Relaxed point defects in SmPd3S4 (Pm-3n)

Each is one defect in a periodic cell, named by the atoms that it adds and removes. Nearby atoms may have rearranged, and its site needn't be the most stable one. Unless it was free, the lattice is the bulk crystal's, which may come from another functional.

One Pd vacancy (Pd17S24Sm6), relaxed in r2SCAN:
47
Lattice="6.7059 0 -6.7059 0 -6.7059 6.7059 -13.4118 -13.4118 6.7059" pbc="T T T"
S 5.04 -1.68 -5.029
Sm 3.368 -3.356 -3.343
S -1.694 -8.388 -1.675
S 1.674 -5.025 -1.667
S 5.036 -5.035 -1.677
Pd -0.005 -3.353 -1.669
S 1.676 -1.689 -1.686
Pd -3.367 -11.671 -0.013
Pd -3.377 -8.441 0.018
Sm -0.015 -6.716 0.004
Pd 3.359 -5.026 -0.002
Sm -6.644 -13.408 0.066
S -5.029 -11.708 1.649
Pd 0.024 -3.369 1.607
S -1.682 -11.735 1.671
Pd -0.006 -10.057 1.673
S -5.036 -8.378 1.681
S -1.683 -8.382 1.682
S 1.679 -8.392 1.672
S -1.676 -5.029 1.676
S 1.684 -5.04 1.663
Sm -3.415 -10.124 3.349
Pd 1.686 -6.712 3.345
Pd -8.411 -13.41 3.354
Pd -1.648 -13.412 3.351
Pd -5.039 -6.698 3.36
Pd -1.676 -6.708 3.355
S -8.365 -15.09 5.035
S -8.375 -11.723 5.03
S -1.687 -11.736 5.033
S -5.029 -8.373 5.042
S -1.676 -8.38 5.027
Pd -6.682 -16.783 5.088
S -5.029 -15.115 5.056
S -5.032 -11.697 5.062
Pd -6.69 -10.038 5.101
Sm -6.648 -13.403 6.637
Pd -10.075 -15.159 6.685
Pd -3.377 -11.666 6.722
Pd -3.348 -8.39 6.706
Pd -6.692 -16.752 8.318
S -11.733 -15.12 8.344
S -8.377 -18.436 8.382
S -8.39 -15.089 8.37
S -5.037 -11.722 8.393
Sm -10.117 -16.696 10.05
S -11.729 -18.445 11.731

One S vacancy (Pd18S23Sm6), relaxed in r2SCAN:
47
Lattice="6.7059 0 -6.7059 0 -6.7059 6.7059 -13.4118 -13.4118 6.7059" pbc="T T T"
S 5.016 -1.678 -5.009
Sm 3.342 -3.371 -3.37
S 1.695 -5.049 -1.667
S 4.996 -5.035 -1.675
Pd 0.007 -3.367 -1.65
S 1.685 -1.696 -1.664
S -1.658 -8.409 -1.64
Sm 0.01 -6.689 0.019
Pd 3.368 -5.05 0.038
Pd -3.427 -11.81 0.118
Pd -3.355 -8.515 0.056
S -1.677 -4.995 1.643
S -1.737 -11.774 1.714
Pd -0.015 -10.097 1.697
S -5.02 -8.484 1.703
S -1.644 -8.384 1.683
S 1.657 -8.392 1.697
S 1.694 -4.983 1.721
Pd 0.041 -3.279 1.659
Pd -6.633 -10.177 1.752
Pd -5.03 -12.358 2.299
Pd -4.998 -6.744 3.347
Pd -1.677 -6.7 3.348
Pd -8.398 -13.423 3.379
Pd -1.661 -13.437 3.365
Sm -3.349 -10.056 3.362
Pd 1.645 -6.7 3.392
S -5.064 -11.809 4.806
S -1.664 -11.755 5.032
Pd -6.69 -10.104 4.969
S -5.039 -8.394 5.05
S -1.677 -8.39 5.037
S -5.03 -15.186 5.128
S -8.401 -15.124 5.057
S -8.398 -11.742 5.055
Pd -6.704 -16.82 5.163
Sm -6.682 -13.447 6.638
Pd -3.394 -11.718 6.633
Pd -3.36 -8.408 6.72
Sm -0.005 -6.715 6.704
Pd -10.075 -15.027 6.752
S -5.047 -11.78 8.336
S -8.323 -18.479 8.422
S -8.367 -15.113 8.39
S -11.702 -14.865 8.457
Sm -10.083 -16.696 10.095
S -11.745 -18.467 11.837
